Relaxed surfaces of Hf2NiGe2PS (P4/nmm)

Miller indices refer to the conventional cell with roughly a = 3.6 Å, c = 17.3 Å. A slab's termination, or an adsorbate's site, needn't be the most stable one. Unless it was free, the lattice is the bulk crystal's, which may come from another functional.

A (001) slab (4 Ge, 4 Hf, 2 Ni, 2 P and 2 S atoms), relaxed in r2SCAN:
14
Lattice="3.6068 0 0 0 3.6068 0 0 0 30.3013" pbc="T T F"
S 0.902 0.902 7.411
Hf 2.705 2.705 8.354
Ge 2.705 0.902 10.567
Ge 0.902 2.705 10.567
Hf 2.705 2.705 12.855
P 0.902 0.902 13.754
Ni 2.705 0.902 15.151
Ni 0.902 2.705 15.151
P 2.705 2.705 16.548
Hf 0.902 0.902 17.447
Ge 2.705 0.902 19.734
Ge 0.902 2.705 19.734
Hf 0.902 0.902 21.947
S 2.705 2.705 22.89

A (001) slab with H added as an adsorbate (8 Ge, 1 H, 8 Hf, 4 Ni, 4 P and 4 S atoms), relaxed in r2SCAN with the first 20 atoms held:
29
Lattice="3.6068 3.6068 0 -3.6068 3.6068 0 0 0 30.3013" pbc="T T F"
S 0.902 0.902 6.161
S 0.902 4.509 6.161
Hf -0.902 2.705 7.104
Hf 2.705 2.705 7.104
Ge -0.902 0.902 9.317
Ge -2.705 2.705 9.317
Ge 0.902 2.705 9.317
Ge -0.902 4.509 9.317
Hf -0.902 2.705 11.605
Hf 2.705 2.705 11.605
P 0.902 0.902 12.504
P 0.902 4.509 12.504
Ni -0.902 0.902 13.901
Ni -2.705 2.705 13.901
Ni 0.902 2.705 13.901
Ni -0.902 4.509 13.901
P -0.902 2.705 15.298
P 2.705 2.705 15.298
Hf 0.902 0.902 16.197
Hf 0.902 4.509 16.197
Ge 0.903 2.715 18.476
Ge -0.891 4.509 18.476
Ge 2.697 4.509 18.476
Ge 0.903 6.302 18.476
Hf -2.702 4.509 20.835
Hf 0.905 4.509 20.756
S -0.898 2.706 21.627
S -0.898 6.311 21.627
H 0.901 0.902 22.641

A (001) slab with H added as an adsorbate (8 Ge, 1 H, 8 Hf, 4 Ni, 4 P and 4 S atoms), relaxed in r2SCAN with the first 20 atoms held:
29
Lattice="3.6068 3.6068 0 -3.6068 3.6068 0 0 0 30.3013" pbc="T T F"
S 0.902 0.902 6.161
S 0.902 4.509 6.161
Hf -0.902 2.705 7.104
Hf 2.705 2.705 7.104
Ge -0.902 0.902 9.317
Ge -2.705 2.705 9.317
Ge 0.902 2.705 9.317
Ge -0.902 4.509 9.317
Hf -0.902 2.705 11.605
Hf 2.705 2.705 11.605
P 0.902 0.902 12.504
P 0.902 4.509 12.504
Ni -0.902 0.902 13.901
Ni -2.705 2.705 13.901
Ni 0.902 2.705 13.901
Ni -0.902 4.509 13.901
P -0.902 2.705 15.298
P 2.705 2.705 15.298
Hf 0.902 0.902 16.197
Hf 0.902 4.509 16.197
Ge -0.902 0.902 18.34
Ge -0.902 4.509 18.538
Ge -2.705 2.705 18.553
Ge 0.902 2.705 18.553
H -0.902 0.902 20.068
Hf -2.655 4.509 20.785
Hf 0.852 4.509 20.785
S -0.902 2.759 21.781
S -0.902 6.258 21.781

A (001) slab with CO added as an adsorbate (1 C, 8 Ge, 8 Hf, 4 Ni, 1 O, 4 P and 4 S atoms), relaxed in r2SCAN with the first 20 atoms held:
30
Lattice="3.6068 3.6068 0 -3.6068 3.6068 0 0 0 30.3013" pbc="T T F"
S 0.902 0.902 6.161
S 0.902 4.509 6.161
Hf -0.902 2.705 7.104
Hf 2.705 2.705 7.104
Ge -0.902 0.902 9.317
Ge -2.705 2.705 9.317
Ge 0.902 2.705 9.317
Ge -0.902 4.509 9.317
Hf -0.902 2.705 11.605
Hf 2.705 2.705 11.605
P 0.902 0.902 12.504
P 0.902 4.509 12.504
Ni -0.902 0.902 13.901
Ni -2.705 2.705 13.901
Ni 0.902 2.705 13.901
Ni -0.902 4.509 13.901
P -0.902 2.705 15.298
P 2.705 2.705 15.298
Hf 0.902 0.902 16.197
Hf 0.902 4.509 16.197
Ge 0.898 2.719 18.491
Ge -0.894 4.512 18.491
Ge 2.692 4.511 18.491
Ge 0.899 6.305 18.49
Hf 0.896 0.907 20.726
Hf 0.896 4.514 20.707
S -0.909 2.712 21.637
S 2.699 2.712 21.637
C 0.894 0.912 23.059
O 0.891 0.916 24.189

A (001) slab with CO added as an adsorbate (1 C, 8 Ge, 8 Hf, 4 Ni, 1 O, 4 P and 4 S atoms), relaxed in r2SCAN with the first 20 atoms held:
30
Lattice="3.6068 3.6068 0 -3.6068 3.6068 0 0 0 30.3013" pbc="T T F"
S 0.902 0.902 6.161
S 0.902 4.509 6.161
Hf -0.902 2.705 7.104
Hf 2.705 2.705 7.104
Ge -0.902 0.902 9.317
Ge -2.705 2.705 9.317
Ge 0.902 2.705 9.317
Ge -0.902 4.509 9.317
Hf -0.902 2.705 11.605
Hf 2.705 2.705 11.605
P 0.902 0.902 12.504
P 0.902 4.509 12.504
Ni -0.902 0.902 13.901
Ni -2.705 2.705 13.901
Ni 0.902 2.705 13.901
Ni -0.902 4.509 13.901
P -0.902 2.705 15.298
P 2.705 2.705 15.298
Hf 0.902 0.902 16.197
Hf 0.902 4.509 16.197
Ge 0.901 2.705 18.495
Ge -0.903 4.509 18.494
Ge 2.704 4.509 18.495
Ge 0.901 6.312 18.495
Hf 0.901 0.903 20.708
Hf 0.899 4.51 20.707
S -0.904 2.705 21.646
S 2.704 2.707 21.647
O -2.724 4.459 24.545
C -2.662 3.479 25.097
